Relaxed point defects in Cd4TeSe3 (I-42m)

Each is one defect in a periodic cell, named by the atoms that it adds and removes. Nearby atoms may have rearranged, and its site needn't be the most stable one. Unless it was free, the lattice is the bulk crystal's, which may come from another functional.

One Te vacancy (Cd24Se18Te5, charge +2), relaxed in r2SCAN+rVV10:
47
Lattice="3.1039 -9.3117 -6.1963 3.1039 9.3117 -6.1963 9.3117 -3.1039 6.1963" pbc="T T T"
Se 6.246 -3.102 -9.287
Se 9.335 -0.042 -9.273
Se 6.162 3.126 -9.284
Cd 4.722 -4.683 -7.752
Cd 7.664 -1.452 -7.757
Cd 4.744 1.464 -7.767
Se 6.204 -6.229 -6.219
Te 9.275 -3.11 -6.207
Se 6.212 0.018 -6.162
Se 12.432 -0.041 -6.174
Te 3.107 3.075 -6.204
Te 9.306 3.096 -6.196
Se 6.165 6.216 -6.152
Cd 7.689 -4.72 -4.587
Cd 4.732 -1.467 -4.582
Cd 10.865 -1.502 -4.615
Cd 7.703 1.496 -4.568
Cd 4.696 4.658 -4.592
Cd 5.022 -7.396 -4.251
Cd 13.609 -5.011 -4.289
Se 9.317 -6.23 -3.119
Se 6.172 -3.124 -3.102
Se 12.416 -3.055 -3.11
Se 9.316 -0.002 -3.105
Se 3.098 0.05 -3.092
Se 6.206 3.105 -3.091
Se 12.375 3.096 -3.122
Se 9.314 6.163 -3.119
Cd 10.518 -10.498 -1.954
Cd 1.904 -1.91 -1.926
Cd 7.819 -1.637 -1.66
Cd 7.848 -7.816 -1.57
Cd 4.582 -4.581 -1.559
Cd 10.77 -4.577 -1.637
Cd 4.646 1.603 -1.579
Cd 10.818 1.56 -1.605
Cd 7.779 4.609 -1.599
Se 9.341 3.124 -0.064
Te 12.409 -6.156 -0.009
Se 9.307 -3.094 -0.043
Te 6.248 -0.022 -0.009
Cd 7.848 -4.574 1.536
Cd 10.805 -7.794 1.55
Cd 4.619 -1.613 1.567
Cd 10.776 -1.639 1.554
Cd 7.841 1.639 1.554
Se 9.368 0.03 3.078

One Te vacancy (Cd24Se18Te5, charge -2), relaxed in r2SCAN+rVV10:
47
Lattice="3.1039 -9.3117 -6.1963 3.1039 9.3117 -6.1963 9.3117 -3.1039 6.1963" pbc="T T T"
Se 6.043 -2.886 -9.569
Cd 4.72 -4.635 -7.996
Cd 7.641 -1.538 -7.919
Cd 4.747 1.509 -7.912
Se 6.167 -6.105 -6.277
Te 9.319 -3.09 -6.242
Se 6.192 -0.018 -6.24
Cd 13.916 -4.17 -5.276
Cd 4.749 -8.215 -5.213
Cd 7.684 1.492 -4.65
Cd 7.7 -4.73 -4.616
Cd 4.673 -1.46 -4.59
Cd 10.933 -1.428 -4.593
Cd 4.646 4.811 -4.626
Se 3.227 -6.403 -3.33
Se 12.423 -3.118 -3.169
Se 6.183 3.146 -3.168
Se 6.213 -9.318 -3.126
Se 9.332 -6.228 -3.102
Se 6.188 -3.11 -3.103
Se 9.287 0.036 -3.08
Se 9.365 6.191 -3.054
Se 3.071 -0.004 -3.048
Cd 4.513 -4.702 -1.71
Cd 7.88 -7.91 -1.591
Cd 10.823 -4.563 -1.617
Cd 7.786 -1.608 -1.57
Cd 4.569 1.685 -1.638
Cd 10.839 1.701 -1.628
Cd 7.867 4.52 -1.612
Cd 10.874 -11.433 -0.941
Cd 1.56 -0.929 -0.897
Se 3.062 -3.113 -0.1
Te 6.253 -6.195 -0.018
Te 12.408 -6.229 -0.006
Se 9.304 -3.106 0.016
Te 6.153 0.017 0.032
Te 12.4 -0.038 -0.024
Se 9.43 -9.284 0.079
Se 9.289 3.026 0.072
Cd 4.565 -1.734 1.625
Cd 7.9 -4.652 1.704
Cd 10.756 -1.587 1.683
Cd 7.892 1.453 1.74
Cd 10.808 -7.752 1.798
Se 9.478 -6.003 3.361
Se 9.216 -0.215 3.362

One Te vacancy (Cd24Se18Te5, charge -1, atomic moments summing to 0.5 μB), relaxed in r2SCAN+rVV10:
47
Lattice="3.1039 -9.3117 -6.1963 3.1039 9.3117 -6.1963 9.3117 -3.1039 6.1963" pbc="T T T"
Se 6.068 -2.903 -9.537
Cd 4.708 -4.646 -7.965
Cd 7.63 -1.513 -7.878
Cd 4.731 1.506 -7.885
Se 6.112 -6.188 -6.266
Te 9.269 -3.113 -6.228
Se 6.157 -0.016 -6.207
Cd 14.072 -4.237 -5.159
Cd 4.6 -8.152 -5.114
Cd 7.642 -4.77 -4.616
Cd 10.904 -1.442 -4.618
Cd 7.679 1.493 -4.646
Cd 4.672 4.807 -4.627
Cd 4.64 -1.465 -4.549
Se 3.2 -6.382 -3.303
Se 6.171 -9.329 -3.171
Se 12.468 -3.103 -3.228
Se 6.182 3.142 -3.15
Se 9.324 -6.227 -3.117
Se 6.182 -3.108 -3.099
Se 9.299 0.037 -3.091
Se 3.02 -0.013 -2.983
Se 9.42 6.19 -2.996
Cd 4.511 -4.662 -1.687
Cd 10.845 -4.56 -1.672
Cd 7.862 -7.912 -1.631
Cd 7.813 -1.62 -1.584
Cd 4.585 1.66 -1.622
Cd 10.832 1.694 -1.628
Cd 7.847 4.54 -1.601
Cd 11.015 -11.342 -1.025
Cd 1.416 -1.047 -0.993
Se 3.069 -3.042 -0.058
Se 9.427 -9.345 0.025
Te 6.248 -6.201 -0.026
Te 12.399 -6.211 -0.016
Se 9.338 -3.116 -0.008
Te 6.206 0.019 0.031
Te 12.401 -0.025 -0.015
Se 9.349 3.107 0.065
Cd 10.795 -7.774 1.732
Cd 7.906 -4.642 1.673
Cd 4.639 -1.706 1.659
Cd 10.77 -1.599 1.67
Cd 7.917 1.516 1.711
Se 9.473 -6.026 3.329
Se 9.226 -0.196 3.326

One interstitial Se atom (Cd24Se19Te6, charge -2), relaxed in r2SCAN+rVV10:
49
Lattice="3.1039 -9.3117 -6.1963 3.1039 9.3117 -6.1963 9.3117 -3.1039 6.1963" pbc="T T T"
Se 9.025 0.002 -9.356
Se 6.2 -3.094 -9.309
Cd 4.831 -4.727 -7.758
Cd 7.591 -1.44 -7.797
Cd 4.821 1.503 -7.82
Te 9.359 -3.025 -6.283
Te 3.158 3.128 -6.275
Se 6.273 -6.226 -6.16
Te 15.423 -3.09 -6.203
Te 9.356 3.001 -6.227
Se 6.16 -0.002 -6.109
Se 12.496 0.021 -5.907
Cd 7.785 -4.651 -4.662
Cd 4.711 4.812 -4.661
Cd 4.632 -7.644 -4.642
Cd 13.851 -4.763 -4.598
Cd 4.662 -1.527 -4.568
Cd 7.689 1.492 -4.558
Cd 10.982 -1.522 -4.537
Se 6.195 -3.148 -3.169
Se 2.99 -0.045 -3.186
Se 6.12 3.134 -3.189
Se 9.291 -9.372 -3.138
Se 9.346 -5.939 -3.064
Se 9.339 0.001 -3.113
Se 9.267 5.857 -3.143
Se 3.197 -6.144 -3.018
Se 12.492 -3.109 -3.037
Se 12.432 3.129 -2.995
Cd 4.441 1.654 -1.795
Cd 7.839 -1.676 -1.718
Cd 10.748 -10.839 -1.645
Cd 7.861 -7.89 -1.626
Cd 10.755 1.635 -1.588
Cd 7.777 4.443 -1.583
Cd 4.693 -4.562 -1.528
Cd 10.833 -4.499 -1.521
Cd 1.604 -1.559 -1.536
Te 6.147 0.023 -0.419
Te 12.406 -6.25 0.004
Se 9.269 -3.057 0.029
Se 3.154 -3.047 -0.012
Se 9.244 3.007 0.081
Cd 10.817 -1.545 1.533
Cd 7.872 -4.7 1.575
Cd 4.66 -1.565 1.596
Cd 7.695 1.517 1.639
Cd 10.836 -7.789 1.772
Se 9.559 0.022 3.127

One interstitial Se atom (Cd24Se19Te6, charge -1, atomic moments summing to 0.7 μB), relaxed in r2SCAN+rVV10:
49
Lattice="3.1039 -9.3117 -6.1963 3.1039 9.3117 -6.1963 9.3117 -3.1039 6.1963" pbc="T T T"
Se 6.202 -3.094 -9.323
Se 9.012 -0.017 -9.35
Cd 7.559 -1.453 -7.777
Cd 4.797 1.524 -7.833
Cd 4.872 -4.699 -7.721
Te 9.324 -3.048 -6.287
Te 9.321 3.014 -6.263
Te 3.126 -3.098 -6.207
Te 3.138 3.104 -6.248
Se 6.268 -6.192 -6.08
Se 6.139 0.015 -6.13
Se 12.409 0.006 -6.147
Cd 4.601 -7.656 -4.644
Cd 13.891 -4.715 -4.608
Cd 7.771 -4.603 -4.591
Cd 10.942 -1.494 -4.611
Cd 7.686 1.485 -4.584
Cd 4.707 4.739 -4.614
Cd 4.681 -1.504 -4.548
Se 9.305 -9.345 -3.332
Se 3.118 -6.126 -3.097
Se 6.207 -3.085 -3.092
Se 12.478 -3.051 -3.103
Se 3.06 -0.044 -3.083
Se 9.32 -0.011 -3.113
Se 6.112 3.057 -3.134
Se 12.438 3.063 -3.076
Se 9.247 5.85 -3.122
Se 9.376 -5.914 -3.03
Cd 7.796 -7.834 -1.764
Cd 10.75 -10.876 -1.74
Cd 4.639 -4.581 -1.581
Cd 7.899 -1.683 -1.622
Cd 1.582 -1.629 -1.578
Cd 4.461 1.644 -1.622
Cd 10.783 1.608 -1.606
Cd 7.742 4.42 -1.564
Cd 10.874 -4.43 -1.522
Te 6.23 0.031 -0.224
Se 3.107 -3.108 -0.014
Se 9.31 3.048 0.048
Se 9.315 -3.069 0.103
Cd 10.795 -7.819 1.574
Cd 7.845 -4.723 1.564
Cd 10.873 -1.573 1.62
Cd 4.532 -1.7 1.675
Cd 7.904 1.677 1.774
Se 9.58 0.022 3.19
Te 9.24 -3.093 6.132

One interstitial Te atom (Cd24Se18Te7, charge -2), loosely relaxed in r2SCAN+rVV10:
49
Lattice="3.1039 -9.3117 -6.1963 3.1039 9.3117 -6.1963 9.3117 -3.1039 6.1963" pbc="T T T"
Se 6.348 -2.865 -9.323
Se 6.206 3.116 -9.278
Cd 4.751 1.484 -7.795
Cd 7.811 -1.331 -7.739
Cd 5.173 -4.332 -7.522
Te 9.343 -3.097 -6.195
Se 6.192 0.007 -6.152
Te 3.222 9.187 -6.096
Se 6.346 -6.116 -6.013
Se 12.456 -0.085 -5.999
Cd 7.707 1.633 -4.669
Cd 4.671 4.844 -4.687
Cd 4.746 -7.602 -4.577
Cd 13.802 -4.691 -4.553
Cd 4.754 -1.534 -4.542
Cd 10.841 -1.458 -4.478
Cd 7.894 -4.703 -4.444
Cd 11.543 -7.683 -4.097
Se 2.829 -0.143 -3.407
Se 5.905 3.026 -3.277
Se 6.204 -9.302 -3.192
Se 12.307 3.122 -3.184
Se 6.221 -3.157 -3.091
Se 9.177 0.039 -3.085
Se 8.855 5.656 -3.105
Se 9.575 -6.096 -3.023
Se 12.372 -3.082 -3.016
Cd 8.319 -8.215 -1.978
Cd 3.958 1.741 -1.988
Cd 1.573 -1.696 -1.716
Cd 10.743 1.635 -1.674
Cd 4.728 -4.729 -1.557
Cd 7.516 -1.414 -1.549
Cd 7.504 4.167 -1.519
Cd 10.896 -10.982 -1.38
Cd 10.693 -4.385 -1.392
Te 5.753 0.35 -0.478
Te 6.413 -6.508 -0.26
Se 3.113 -3.166 -0.167
Te 12.396 0.039 -0.097
Te 12.383 -6.155 0.004
Se 9.014 -2.977 0.028
Se 9.301 3.016 0.082
Cd 4.569 -1.582 1.374
Cd 7.537 -4.669 1.541
Cd 10.631 -1.493 1.461
Cd 10.807 -7.788 1.648
Te 6.993 -0.641 2.499
Se 10.176 0.072 3.491

One interstitial Te atom (Cd24Se18Te7, charge -1, atomic moments summing to 0.6 μB), relaxed in r2SCAN+rVV10:
49
Lattice="3.1039 -9.3117 -6.1963 3.1039 9.3117 -6.1963 9.3117 -3.1039 6.1963" pbc="T T T"
Se 9.176 -0.083 -9.364
Se 6.248 -3.007 -9.264
Cd 4.798 1.54 -7.793
Cd 7.65 -1.393 -7.702
Cd 5.071 -4.482 -7.419
Se 6.027 5.932 -6.256
Te 9.346 -3.042 -6.193
Te 3.151 -2.981 -6.064
Se 6.143 0.023 -6.093
Se 6.407 -6.239 -6.006
Cd 4.667 -7.723 -4.664
Cd 7.765 1.555 -4.674
Cd 13.966 -4.599 -4.584
Cd 10.973 -1.416 -4.58
Cd 7.966 -4.759 -4.501
Cd 4.543 4.607 -4.534
Cd 4.728 -1.419 -4.353
Cd 11.481 -7.285 -4.075
Se 6.253 -3.26 -3.203
Se 2.848 0.04 -3.201
Se 3.122 -6.198 -3.145
Se 12.461 -3.024 -3.066
Se 9.302 0.035 -3.104
Se 6.152 3.035 -3.131
Se 9.164 5.844 -3.078
Se 9.579 -5.901 -2.819
Cd 8.133 -8.045 -2.054
Cd 10.726 -10.82 -1.861
Cd 7.823 -1.657 -1.73
Cd 4.37 1.693 -1.75
Cd 4.677 -4.663 -1.593
Cd 1.606 -1.692 -1.619
Cd 10.842 1.623 -1.629
Cd 7.689 4.408 -1.481
Cd 10.908 -4.235 -1.286
Te 5.425 -0.66 -0.779
Te 6.357 -6.441 -0.252
Se 9.35 -9.363 -0.053
Te 12.321 -0.09 -0.016
Se 9.419 3.124 0.035
Se 9.132 -2.952 0.141
Cd 10.798 -7.854 1.526
Cd 7.698 -4.744 1.498
Cd 4.319 -1.983 1.702
Cd 10.558 -1.412 1.711
Te 6.638 -0.095 1.946
Se 9.301 -6.242 3.022
Se 9.707 0.2 3.556
Te 9.276 -3.071 6.055

Cd in place of one Se atom (Cd25Se17Te6, charge +2), relaxed in r2SCAN+rVV10:
48
Lattice="3.1039 -9.3117 -6.1963 3.1039 9.3117 -6.1963 9.3117 -3.1039 6.1963" pbc="T T T"
Cd 5.398 2.22 -10.217
Se 6.203 -3.149 -9.289
Se 9.28 -0.061 -9.211
Cd 4.689 -4.763 -7.841
Cd 7.628 -1.565 -7.759
Cd 4.508 1.311 -7.604
Se 6.229 -6.164 -6.21
Te 3.162 -3.111 -6.181
Te 9.304 -3.12 -6.193
Se 6.22 0.001 -6.184
Se 12.377 -0.028 -6.221
Te 9.325 3.055 -6.184
Se 6.152 6.261 -6.156
Cd 5.053 -8.002 -4.869
Cd 13.89 -4.81 -4.562
Cd 7.744 -4.749 -4.569
Cd 10.872 -1.496 -4.59
Cd 4.702 -1.433 -4.558
Cd 7.654 1.505 -4.556
Cd 4.751 4.695 -4.547
Se 6.268 -3.048 -3.154
Se 9.339 -6.244 -3.11
Se 12.367 -3.161 -3.124
Se 9.318 0.03 -3.122
Se 3.106 0.066 -3.103
Se 6.227 3.12 -3.066
Se 9.309 6.193 -3.104
Se 12.383 3.148 -3.036
Cd 10.781 -10.762 -1.689
Cd 7.823 -7.807 -1.666
Cd 1.68 -1.592 -1.672
Cd 10.762 -4.647 -1.566
Cd 7.877 -1.573 -1.613
Cd 4.624 1.636 -1.596
Cd 10.751 1.619 -1.602
Cd 7.84 4.606 -1.585
Cd 4.979 -4.171 -1.238
Se 9.309 -3.109 -0.011
Te 6.185 -0.032 -0.008
Te 12.41 0.062 0.007
Se 9.3 3.101 -0.003
Te 12.347 6.172 -0.036
Cd 10.572 -7.578 1.438
Cd 7.827 -4.574 1.603
Cd 10.789 -1.608 1.566
Cd 7.819 1.595 1.553
Cd 4.594 -1.608 1.656
Se 9.304 -0.003 3.057

Cd in place of one Se atom (Cd25Se17Te6, charge +4), relaxed in r2SCAN+rVV10:
48
Lattice="3.1039 -9.3117 -6.1963 3.1039 9.3117 -6.1963 9.3117 -3.1039 6.1963" pbc="T T T"
Se 6.257 -3.191 -9.232
Se 9.302 -0.081 -9.166
Cd 4.724 -4.772 -7.775
Cd 7.647 -1.586 -7.732
Cd 4.313 1.025 -7.341
Se 6.266 -6.138 -6.154
Te 9.329 -3.154 -6.201
Te 3.242 -3.041 -6.156
Se 12.348 0.021 -6.192
Te 3.167 3.2 -6.227
Se 6.287 -0.031 -6.135
Te 9.414 3.075 -6.09
Se 6.181 6.291 -6.111
Cd 5.233 -8.135 -4.975
Cd 13.733 -1.715 -4.827
Cd 10.591 -1.401 -4.558
Cd 7.636 1.568 -4.554
Cd 13.975 -4.97 -4.548
Cd 7.764 -4.708 -4.523
Cd 4.78 -1.401 -4.451
Cd 4.785 4.698 -4.541
Se 12.358 -3.166 -3.153
Se 9.415 -6.222 -3.134
Se 6.278 -3.071 -3.088
Se 3.166 0.152 -3.082
Se 6.259 3.17 -3.051
Se 9.317 6.221 -3.06
Se 9.234 0.118 -3.027
Se 12.377 3.23 -3.004
Cd 10.831 -10.713 -1.813
Cd 7.706 -7.632 -1.813
Cd 1.912 -1.715 -1.829
Cd 7.836 -1.56 -1.567
Cd 10.793 1.637 -1.596
Cd 4.687 1.714 -1.556
Cd 7.889 4.594 -1.572
Cd 10.676 -4.709 -1.442
Cd 5.035 -4.167 -1.129
Se 9.357 -3.022 0.01
Te 6.18 -0.002 0.029
Se 9.334 3.101 -0.002
Cd 10.385 -7.282 1.228
Cd 7.868 1.581 1.531
Cd 7.869 -4.445 1.633
Cd 10.856 -1.535 1.577
Cd 4.634 -1.586 1.688
Se 9.371 0.056 3.063
Te 9.333 -3.185 6.117

Cd in place of one Se atom (Cd25Se17Te6, charge -2), relaxed in r2SCAN+rVV10:
48
Lattice="3.1039 -9.3117 -6.1963 3.1039 9.3117 -6.1963 9.3117 -3.1039 6.1963" pbc="T T T"
Se 6.129 -3.118 -9.236
Se 9.617 -0.283 -9.149
Cd 4.434 1.78 -8.364
Cd 7.609 -1.397 -7.809
Cd 4.647 -4.736 -7.698
Se 6.037 0.238 -6.458
Se 6.308 -6.293 -6.302
Te 9.223 -3.086 -6.2
Te 3.121 -9.261 -6.146
Se 6.122 6.354 -6.065
Te 2.998 -3.332 -5.942
Cd 4.783 -1.443 -4.859
Cd 7.712 1.538 -4.817
Cd 10.958 -1.484 -4.667
Cd 5.144 -8.007 -4.581
Cd 7.65 -4.78 -4.571
Cd 13.89 -4.701 -4.589
Cd 4.643 4.733 -4.591
Se 6.333 -2.904 -3.222
Se 3.143 -0.078 -3.161
Se 9.354 0.119 -3.227
Se 6.249 3.111 -3.189
Se 12.203 -3.276 -3.108
Se 12.329 3.162 -3.106
Se 9.233 -6.285 -3.046
Se 9.472 6.133 -2.995
Cd 3.845 -6.537 -2.854
Cd 4.097 -3.952 -2.12
Cd 7.993 -1.553 -1.691
Cd 4.665 1.566 -1.729
Cd 1.529 -1.57 -1.623
Cd 10.756 1.694 -1.57
Cd 7.763 4.636 -1.619
Cd 10.744 -10.681 -1.463
Cd 10.801 -4.822 -1.462
Cd 7.792 -7.853 -1.391
Te 5.986 -5.991 -0.29
Te 6.269 -0.042 -0.051
Se 9.318 -3.139 -0.018
Te 12.327 -0.018 0.013
Se 9.226 3.138 0.029
Se 9.443 -9.153 0.23
Cd 7.721 -4.684 1.458
Cd 4.819 -1.776 1.617
Cd 10.771 -1.663 1.643
Cd 7.778 1.612 1.64
Cd 10.955 -8.125 2.535
Se 9.279 -0.017 3.121

Cd in place of one Se atom (Cd25Se17Te6, charge -4), relaxed in r2SCAN+rVV10:
48
Lattice="3.1039 -9.3117 -6.1963 3.1039 9.3117 -6.1963 9.3117 -3.1039 6.1963" pbc="T T T"
Cd 5.568 2.359 -10.067
Se 9.217 -0.175 -9.516
Se 6.177 -3.059 -9.326
Cd 4.656 -4.686 -7.842
Cd 7.687 -1.462 -7.798
Cd 5.213 1.775 -7.408
Se 6.402 -6.099 -6.466
Te 9.383 -3.037 -6.162
Te 3.182 -9.07 -6.041
Te 3.026 3.058 -6.028
Se 6.272 -0.206 -5.928
Cd 7.65 -4.609 -4.612
Cd 13.896 -4.552 -4.574
Cd 11.09 -1.373 -4.597
Cd 7.874 1.408 -4.564
Cd 4.75 4.804 -4.626
Cd 4.715 -1.701 -4.417
Cd 5.214 -6.998 -4.199
Se 9.237 -6.2 -3.153
Se 6.312 3.115 -3.185
Se 3.081 -0.071 -3.066
Se 9.313 6.19 -3.105
Se 12.545 -2.899 -2.983
Se 9.39 -0.068 -2.989
Se 6.032 -3.401 -2.911
Cd 4.011 -5.486 -2.038
Cd 7.548 -7.846 -1.811
Cd 10.785 -4.476 -1.795
Cd 4.697 1.573 -1.76
Cd 7.732 -1.762 -1.712
Cd 7.831 4.589 -1.587
Cd 10.716 -10.814 -1.532
Cd 10.879 1.625 -1.55
Cd 1.59 -1.591 -1.389
Se 9.149 -9.156 -0.212
Se 3.186 -3.348 -0.22
Te 6.108 -6.168 -0.061
Te 12.358 -6.096 -0.1
Se 9.278 -3.141 -0.023
Te 6.199 -0.065 -0.033
Se 9.347 3.143 0.048
Cd 4.516 -1.823 1.477
Cd 10.744 -7.728 1.609
Cd 7.777 -4.642 1.567
Cd 7.777 1.631 1.574
Cd 10.698 -1.707 1.69
Se 9.214 -0.007 3.111
Se 9.28 -6.087 3.169

Cd in place of one Se atom (Cd25Se17Te6, charge -1, atomic moments summing to 0.5 μB), relaxed in r2SCAN+rVV10:
48
Lattice="3.1039 -9.3117 -6.1963 3.1039 9.3117 -6.1963 9.3117 -3.1039 6.1963" pbc="T T T"
Se 6.115 -3.118 -9.259
Se 9.417 -0.159 -9.245
Cd 4.377 1.87 -8.309
Cd 7.533 -1.387 -7.813
Cd 4.643 -4.701 -7.682
Se 5.972 0.257 -6.478
Se 6.355 -6.227 -6.328
Te 9.193 -3.078 -6.278
Se 12.37 -0.041 -6.203
Te 3.163 -9.307 -6.146
Se 6.235 6.234 -6.124
Te 2.965 -3.421 -5.844
Cd 4.71 -1.444 -4.839
Cd 7.637 1.454 -4.782
Cd 5.053 -7.808 -4.651
Cd 7.687 -4.735 -4.58
Cd 13.876 -4.694 -4.593
Cd 10.883 -1.589 -4.64
Cd 4.669 4.752 -4.58
Cd 13.502 0.963 -4.009
Cd 3.587 -6.136 -3.158
Se 6.369 -2.86 -3.232
Se 9.366 0.101 -3.214
Se 6.253 3.109 -3.201
Se 9.282 -6.227 -3.06
Se 12.242 -3.266 -3.06
Se 3.155 -0.041 -3.141
Se 12.402 3.153 -2.998
Cd 4.703 1.574 -1.714
Cd 7.786 -7.841 -1.578
Cd 4.783 -4.273 -1.646
Cd 1.682 -1.604 -1.571
Cd 8.02 -1.546 -1.645
Cd 7.768 4.629 -1.64
Cd 10.841 -10.797 -1.541
Cd 10.721 1.702 -1.547
Cd 10.855 -4.841 -1.402
Te 6.225 -6.133 -0.022
Se 9.366 -3.132 0.002
Te 6.266 -0.047 -0.03
Te 12.32 0.033 0.044
Se 9.208 3.163 0.03
Cd 7.878 -4.616 1.61
Cd 4.718 -1.69 1.636
Cd 7.783 1.612 1.63
Cd 10.785 -1.634 1.667
Se 9.296 0.014 3.128
Se 6.303 -3.144 3.152

Cd in place of one Te atom (Cd25Se18Te5, charge +4), relaxed in r2SCAN+rVV10:
48
Lattice="3.1039 -9.3117 -6.1963 3.1039 9.3117 -6.1963 9.3117 -3.1039 6.1963" pbc="T T T"
Se 6.261 -3.092 -9.237
Se 9.381 0.003 -9.173
Se 6.197 3.141 -9.169
Cd 7.663 -1.424 -7.741
Cd 4.746 1.443 -7.738
Cd 4.757 -4.621 -7.649
Se 6.183 -6.248 -6.169
Te 9.242 -3.066 -6.155
Te 3.109 -2.964 -6.161
Te 9.296 3.096 -6.16
Se 6.219 0.024 -6.146
Se 12.418 0.004 -6.144
Te 3.167 3.073 -6.145
Se 6.198 6.208 -6.086
Cd 7.653 -4.716 -4.588
Cd 10.904 -1.517 -4.612
Cd 7.679 1.503 -4.566
Cd 4.769 -1.42 -4.528
Cd 4.686 4.696 -4.536
Cd 5.033 -7.382 -4.17
Cd 13.6 -5.057 -4.199
Se 9.297 -0.023 -3.166
Se 9.333 -6.136 -3.089
Se 6.179 -3.112 -3.086
Se 12.459 -3.036 -3.127
Se 6.173 3.078 -3.101
Se 3.132 0.077 -3.04
Cd 10.556 -10.393 -1.905
Cd 2.028 -1.917 -1.896
Cd 7.849 -1.656 -1.696
Cd 10.762 4.523 -1.697
Cd 10.821 -4.513 -1.635
Cd 10.817 1.329 -1.597
Cd 7.568 4.638 -1.598
Cd 7.9 -7.718 -1.539
Cd 4.639 -4.532 -1.513
Cd 4.647 1.627 -1.514
Se 9.4 -2.989 -0.056
Se 9.315 3.101 -0.058
Te 6.349 0.01 -0.02
Cd 7.908 -4.533 1.323
Cd 11.054 -7.967 1.438
Cd 4.478 -1.354 1.433
Cd 10.826 -1.605 1.63
Cd 7.758 1.565 1.759
Se 9.322 -6.192 3.082
Se 6.266 -3.098 3.091
Se 9.437 0.076 3.146

Cd in place of one Te atom (Cd25Se18Te5, charge -2), relaxed in r2SCAN+rVV10:
48
Lattice="3.1039 -9.3117 -6.1963 3.1039 9.3117 -6.1963 9.3117 -3.1039 6.1963" pbc="T T T"
Cd 6.224 -0.019 -11.956
Se 6.173 -3.17 -9.201
Se 9.446 -0.043 -9.12
Cd 7.716 -1.547 -7.784
Cd 4.733 1.491 -7.804
Cd 4.738 -4.814 -7.719
Te 3.134 3.199 -6.253
Te 3.089 -3.149 -6.158
Se 6.24 -0.002 -6.205
Se 6.269 -6.239 -6.122
Te 9.344 -3.118 -6.118
Cd 4.724 4.89 -4.658
Cd 4.759 -1.509 -4.623
Cd 11.07 -1.469 -4.635
Cd 7.725 1.554 -4.642
Cd 4.816 -7.785 -4.466
Cd 7.711 -4.743 -4.518
Cd 13.834 -4.654 -4.485
Se 9.351 0.021 -3.183
Se 3.179 0.075 -3.205
Se 6.202 3.19 -3.193
Se 9.19 6.185 -3.24
Se 6.194 -3.103 -3.051
Se 9.32 -6.261 -3.021
Se 3.178 -6.177 -3.002
Se 12.282 -3.095 -2.921
Cd 1.078 -1.016 -1.945
Cd 4.607 1.705 -1.658
Cd 7.851 -1.561 -1.648
Cd 10.761 1.684 -1.645
Cd 7.824 4.602 -1.607
Cd 10.701 -4.606 -1.465
Cd 4.409 -4.38 -1.493
Cd 8.095 -8.046 -1.443
Te 6.19 -6.253 -0.208
Se 2.759 -2.765 -0.182
Se 9.695 -9.668 -0.094
Te 6.169 0.011 -0.045
Se 9.281 3.107 0.004
Se 9.222 -3.054 0.072
Cd 7.687 -4.686 1.531
Cd 4.436 -1.6 1.498
Cd 10.838 -1.518 1.544
Cd 10.815 -7.979 1.609
Cd 7.8 1.616 1.577
Se 9.289 -6.251 2.97
Se 9.307 0.02 3.085
Cd 8.209 -2.143 4.271

Cd in place of one Te atom (Cd25Se18Te5, charge -4), relaxed in r2SCAN+rVV10:
48
Lattice="3.1039 -9.3117 -6.1963 3.1039 9.3117 -6.1963 9.3117 -3.1039 6.1963" pbc="T T T"
Se 9.289 -0.062 -9.353
Se 6.213 -3.234 -9.157
Cd 4.746 -4.948 -7.753
Cd 7.809 -1.594 -7.797
Cd 4.686 1.555 -7.797
Se 6.291 0.014 -6.281
Se 6.265 6.025 -6.257
Se 12.225 0.097 -6.169
Se 5.911 -6.602 -6.051
Te 9.292 -3.221 -6.078
Cd 4.14 -8.468 -4.712
Cd 7.5 -4.959 -4.698
Cd 4.79 -1.518 -4.74
Cd 7.68 1.504 -4.566
Cd 10.884 -1.469 -4.526
Cd 4.743 4.73 -4.538
Cd 14.432 -4.187 -4.288
Se 3.247 0.01 -3.261
Se 3.107 -6.338 -3.234
Se 9.308 -6.241 -3.18
Se 6.205 -3.153 -3.172
Se 12.303 -3.08 -2.977
Se 9.292 0.055 -3.016
Se 6.23 3.117 -3.02
Cd 4.56 -4.714 -1.757
Cd 7.748 -7.821 -1.718
Cd 10.716 -10.654 -1.554
Cd 10.716 -4.652 -1.572
Cd 7.758 -1.632 -1.616
Cd 4.506 1.651 -1.591
Cd 10.807 1.772 -1.58
Cd 7.932 4.65 -1.591
Cd 1.809 -1.433 -1.433
Te 12.412 -6.297 -0.044
Te 6.194 -6.206 -0.026
Se 9.237 -3.126 0.019
Te 12.368 0.033 0.039
Te 6.243 0.09 -0.004
Se 9.628 3.48 0.071
Cd 8.021 1.867 1.408
Cd 4.534 -1.63 1.459
Cd 10.738 -7.871 1.627
Cd 10.74 -1.636 1.647
Cd 7.796 -4.628 1.688
Se 6.119 -3.047 2.973
Se 9.235 0.099 2.974
Se 9.388 -6.184 3.1
Cd 8.952 -3.351 5.58
